Relaxed structures: Cmcm NiB(010) on Fm-3m PaN(111)

6 cells of NiB(010) on 5 of PaN(111), with [001] along [1-21]; the film is strained by +2.1% and +0.0% in the plane and −0.5% along its normal. The learned potential PET-MAD placed the film on the substrate, for up to three pairs of terminations. DFT then relaxed up to 6 Å on each side of the interface, with the rest of the substrate held and the rest of the film rigid, and the same atoms of each slab alone.

The interface (36 B, 25 N, 36 Ni and 25 Pa atoms), relaxed in r2SCAN+rVV10:
122
Lattice="0 6.0446 0 -8.7246 -3.0223 0 0 0 38.4" pbc="T T F"
N -6.979 -0.013 7.278
N -3.489 -0.013 7.278
N -8.723 3.009 7.278
N -5.234 3.009 7.278
N -1.744 3.009 7.278
Pa -8.72 -1.02 8.148
Pa -5.23 -1.02 8.148
Pa -6.975 2.002 8.148
Pa -3.486 2.002 8.148
Pa -1.741 5.025 8.148
N -6.98 -2.02 9.795
N -5.235 1.002 9.795
N -1.745 1.002 9.795
N -3.49 4.025 9.795
N 0 4.025 9.795
Pa -6.969 -0.006 11.126
Pa -3.479 -0.006 11.126
Pa -8.714 3.016 11.126
Pa -5.224 3.016 11.126
Pa -1.734 3.016 11.126
N -5.235 -1.007 12.574
N -6.98 2.015 12.574
N -3.49 2.015 12.574
N 0 2.015 12.574
N -1.745 5.037 12.574
Pa -6.98 -2.015 13.999
Pa -5.235 1.007 13.999
Pa -1.745 1.007 13.999
Pa -3.49 4.03 13.999
Pa 0 4.03 13.999
N -6.983 0.005 15.435
N -3.495 -0.001 15.43
N 0.001 0.001 15.427
N -5.234 3.023 15.428
N -1.738 3.025 15.433
Pa -5.243 -1.007 16.849
Pa -3.483 2.016 16.849
Pa -8.721 -1.01 16.852
Pa -6.979 2.024 16.863
Pa -1.747 5.043 16.856
N -6.965 -2.032 18.335
N -8.714 1.026 18.256
N -5.263 1.028 18.259
N -1.776 0.999 18.305
N -3.455 4.039 18.265
Pa -7.003 -0.008 19.704
Pa -3.588 0.002 19.698
Pa -0.038 0.011 19.702
Pa -5.138 3.034 19.696
Pa -1.677 3.016 19.697
Ni -5.711 1.458 21.943
Ni -2.754 1.526 21.936
Ni -2.753 4.502 21.931
Ni -8.567 -1.477 21.979
Ni -5.706 -1.485 21.957
Ni -8.564 1.448 21.962
B -4.227 -0.017 22.431
B -1.323 -0.019 22.381
B -7.125 3.003 22.37
B -4.22 3.005 22.407
B -7.133 -0.018 22.511
B -1.302 3.007 22.473
B -4.222 1.495 23.438
B -4.219 4.514 23.441
B -7.126 -1.541 23.481
B -7.127 1.504 23.478
B -1.319 1.485 23.459
B -1.317 4.522 23.457
Ni -2.761 -0.019 24.023
Ni -8.586 3.002 24.022
Ni -5.673 3.003 24.022
Ni -2.785 3.002 24.038
Ni -8.593 -0.021 24.065
Ni -5.652 -0.018 24.054
Ni -7.124 -1.535 25.53
Ni -7.124 1.495 25.528
Ni -4.216 1.491 25.523
Ni -1.322 1.488 25.526
Ni -4.215 4.511 25.523
Ni -1.321 4.517 25.524
B -8.585 -0.02 26.116
B -5.672 -0.02 26.113
B -2.768 -0.021 26.107
B -8.585 3.002 26.103
B -5.673 3.002 26.105
B -2.769 3.002 26.11
B -8.582 -1.531 27.102
B -5.674 -1.531 27.102
B -8.582 1.491 27.102
B -5.674 1.491 27.102
B -2.766 1.491 27.102
B -2.766 4.513 27.102
Ni -7.131 -0.02 27.662
Ni -4.223 -0.02 27.662
Ni -1.315 -0.02 27.662
Ni -7.131 3.002 27.662
Ni -4.223 3.002 27.662
Ni -1.315 3.002 27.662
Ni -8.584 -1.531 29.143
Ni -5.676 -1.531 29.143
Ni -8.584 1.491 29.143
Ni -5.676 1.491 29.143
Ni -2.768 1.491 29.143
Ni -2.768 4.513 29.143
B -7.127 -0.019 29.751
B -4.219 -0.019 29.751
B -1.31 -0.019 29.751
B -7.127 3.003 29.751
B -4.219 3.003 29.751
B -1.31 3.003 29.751
B -7.128 -1.53 30.76
B -7.128 1.492 30.76
B -4.22 1.492 30.76
B -1.312 1.492 30.76
B -4.22 4.515 30.76
B -1.312 4.515 30.76
Ni -8.58 -0.019 31.167
Ni -5.672 -0.019 31.167
Ni -2.764 -0.019 31.167
Ni -8.58 3.003 31.167
Ni -5.672 3.003 31.167
Ni -2.764 3.003 31.167

The strained slab of Cmcm NiB(010) alone (36 B and 36 Ni atoms), relaxed in r2SCAN+rVV10:
72
Lattice="0 6.0446 0 -8.7246 -3.0223 0 0 0 22.4" pbc="T T F"
Ni -8.576 -1.533 6.642
Ni -5.668 -1.533 6.642
Ni -8.576 1.489 6.642
Ni -5.668 1.489 6.642
Ni -2.76 1.489 6.642
Ni -2.76 4.511 6.642
B -7.122 -0.022 7.021
B -4.213 -0.022 7.021
B -1.305 -0.022 7.021
B -7.122 3 7.021
B -4.213 3 7.021
B -1.305 3 7.021
B -7.122 -1.533 8.031
B -7.122 1.489 8.031
B -4.214 1.489 8.031
B -1.306 1.489 8.031
B -4.214 4.511 8.031
B -1.306 4.511 8.031
Ni -8.576 -0.022 8.654
Ni -5.667 -0.022 8.654
Ni -2.759 -0.022 8.654
Ni -8.576 3 8.654
Ni -5.667 3 8.654
Ni -2.759 3 8.654
Ni -7.121 -1.533 10.126
Ni -7.121 1.489 10.126
Ni -4.213 1.489 10.126
Ni -1.305 1.489 10.126
Ni -4.213 4.511 10.126
Ni -1.305 4.511 10.126
B -8.576 -0.022 10.7
B -5.668 -0.022 10.7
B -2.76 -0.022 10.7
B -8.576 3 10.7
B -5.668 3 10.7
B -2.76 3 10.7
B -8.575 -1.534 11.693
B -5.667 -1.534 11.693
B -8.575 1.489 11.693
B -5.667 1.489 11.693
B -2.759 1.489 11.693
B -2.759 4.511 11.693
Ni -7.124 -0.023 12.253
Ni -4.216 -0.023 12.253
Ni -1.307 -0.023 12.253
Ni -7.124 3 12.253
Ni -4.216 2.999 12.253
Ni -1.307 2.999 12.253
Ni -8.577 -1.534 13.734
Ni -5.669 -1.534 13.734
Ni -8.577 1.489 13.734
Ni -5.669 1.489 13.734
Ni -2.761 1.489 13.734
Ni -2.761 4.511 13.734
B -7.12 -0.021 14.342
B -4.212 -0.021 14.342
B -1.303 -0.021 14.342
B -7.12 3.001 14.342
B -4.212 3.001 14.342
B -1.303 3.001 14.342
B -7.121 -1.532 15.351
B -7.121 1.49 15.351
B -4.213 1.49 15.351
B -1.304 1.49 15.351
B -4.213 4.512 15.351
B -1.304 4.512 15.351
Ni -8.573 -0.021 15.758
Ni -5.665 -0.021 15.758
Ni -2.756 -0.021 15.758
Ni -8.573 3.001 15.758
Ni -5.665 3.001 15.758
Ni -2.756 3.001 15.758
